Relaxed crystal structures

Cu2SiSe2S (Cc), relaxed in r2SCAN:
{"group": "Cc", "cell": {"a": 6.555, "b": 11.545, "c": 6.482, "beta": 108.36}, "sites": [["Cu", "4a", 0.387, 0.2327, 0.62], ["Cu", "4a", 0.3575, 0.4126, 0.1178], ["Si", "4a", 0.3613, 0.0806, 0.1081], ["S", "4a", -0.0092, 0.4275, 0.9781], ["Se", "4a", 0.0005, 0.0856, 0.0093], ["Se", "4a", 0.4999, 0.2407, 1.0069]]}

Cu6SnSi2S9 (Cc), relaxed in r2SCAN:
{"group": "Cc", "cell": {"a": 6.422, "b": 11.206, "c": 19.305, "beta": 108.99}, "sites": [["Cu", "4a", 0.387, 0.2535, 0.2078], ["Cu", "4a", 0.3908, 0.2396, 0.5423], ["Cu", "4a", 0.3918, 0.2496, 0.87], ["Cu", "4a", 0.3989, 0.4182, 0.0403], ["Cu", "4a", 0.3872, 0.4139, 0.3713], ["Cu", "4a", 0.4017, 0.4112, 0.7079], ["Sn", "4a", 0.3701, 0.0896, 0.0327], ["Si", "4a", 0.3762, 0.0889, 0.3649], ["Si", "4a", 0.3727, 0.0823, 0.7022], ["S", "4a", 0.018, 0.4129, 0.9859], ["S", "4a", 0.0023, 0.424, 0.325], ["S", "4a", 0.0167, 0.4209, 0.6709], ["S", "4a", 0.9801, 0.0905, 0.9954], ["S", "4a", 0.0293, 0.0819, 0.3332], ["S", "4a", 0.0239, 0.0811, 0.6662], ["S", "4a", 0.5206, 0.2602, 0.9936], ["S", "4a", 0.5106, 0.2421, 0.3323], ["S", "4a", 0.5071, 0.2347, 0.6673]]}

Cu6GeSi2S9 (Cc), relaxed in r2SCAN:
{"group": "Cc", "cell": {"a": 6.346, "b": 11.129, "c": 19.032, "beta": 108.63}, "sites": [["Cu", "4a", 0.387, 0.2485, 0.2078], ["Cu", "4a", 0.3872, 0.2432, 0.5412], ["Cu", "4a", 0.3896, 0.2459, 0.8726], ["Cu", "4a", 0.3916, 0.4152, 0.0394], ["Cu", "4a", 0.3881, 0.4141, 0.3731], ["Cu", "4a", 0.3916, 0.4119, 0.7073], ["Ge", "4a", 0.3674, 0.0872, 0.0328], ["Si", "4a", 0.3707, 0.0871, 0.3663], ["Si", "4a", 0.3686, 0.0827, 0.7007], ["S", "4a", 0.0078, 0.4193, 0.9896], ["S", "4a", 0.0017, 0.4251, 0.3251], ["S", "4a", 0.007, 0.4217, 0.6638], ["S", "4a", 0.002, 0.0871, 0.999], ["S", "4a", 0.0214, 0.084, 0.334], ["S", "4a", 0.0189, 0.0825, 0.667], ["S", "4a", 0.5107, 0.2475, 0.9977], ["S", "4a", 0.5074, 0.2409, 0.3336], ["S", "4a", 0.5055, 0.2366, 0.6675]]}

Cu6GeSi2S9 (Imm2), relaxed in r2SCAN:
{"group": "Imm2", "cell": {"a": 10.985, "b": 11.04, "c": 5.261}, "sites": [["Ge", "2a", 0, 0, -0.0192], ["Si", "4d", 0, 0.3347, -0.0128], ["Cu", "4c", 0.3369, 0, 0.016], ["Cu", "8e", 0.3344, 0.3317, 0.0165], ["S", "2b", 0, 0.5, 0.2402], ["S", "4d", 0, 0.1753, 0.2494], ["S", "4c", 0.1698, 0, 0.76], ["S", "8e", 0.1617, 0.3341, 0.7735]]}

Cu6TiSi2S9 (Imm2), relaxed in r2SCAN:
{"group": "Imm2", "cell": {"a": 10.912, "b": 11.194, "c": 5.23}, "sites": [["Ti", "2a", 0, 0, 1.0192], ["Si", "4d", 0, 0.3387, 0.9859], ["Cu", "4c", 0.3312, 0, 0.0088], ["Cu", "8e", 0.3351, 0.3308, 0.0218], ["S", "2b", 0, 0.5, 0.238], ["S", "4d", 0, 0.1862, 0.2474], ["S", "4c", 0.1618, 0, 0.7586], ["S", "8e", 0.1629, 0.3362, 0.7705]]}

Cu6GeSi2S9 (P1), relaxed in r2SCAN:
{"group": "P1", "cell": {"a": 6.396, "b": 6.353, "c": 9.721, "alpha": 71.51, "beta": 89.37, "gamma": 119.73}, "sites": [["Si", "1a", 0, 0, 0], ["Ge", "1a", 0.246, 0.1237, 0.3318], ["Si", "1a", 0.4503, 0.2269, 0.6682], ["Cu", "1a", 0.6647, 0.313, 0.0093], ["Cu", "1a", 0.3378, 0.6515, 0.0132], ["Cu", "1a", 0.8744, 0.419, 0.3483], ["Cu", "1a", 0.5594, 0.7536, 0.3469], ["Cu", "1a", 0.1123, 0.5396, 0.6783], ["Cu", "1a", 0.7812, 0.8805, 0.6841], ["S", "1a", 0.9303, 0.8295, 0.2466], ["S", "1a", 0.1481, 0.9407, 0.5951], ["S", "1a", 0.3514, 0.0438, 0.917], ["S", "1a", 0.5837, 0.1434, 0.2588], ["S", "1a", 0.2443, 0.4877, 0.2645], ["S", "1a", 0.7844, 0.2628, 0.6012], ["S", "1a", 0.4782, 0.5905, 0.5996], ["S", "1a", 0.03, 0.3643, 0.9313], ["S", "1a", 0.7123, 0.7192, 0.936]]}
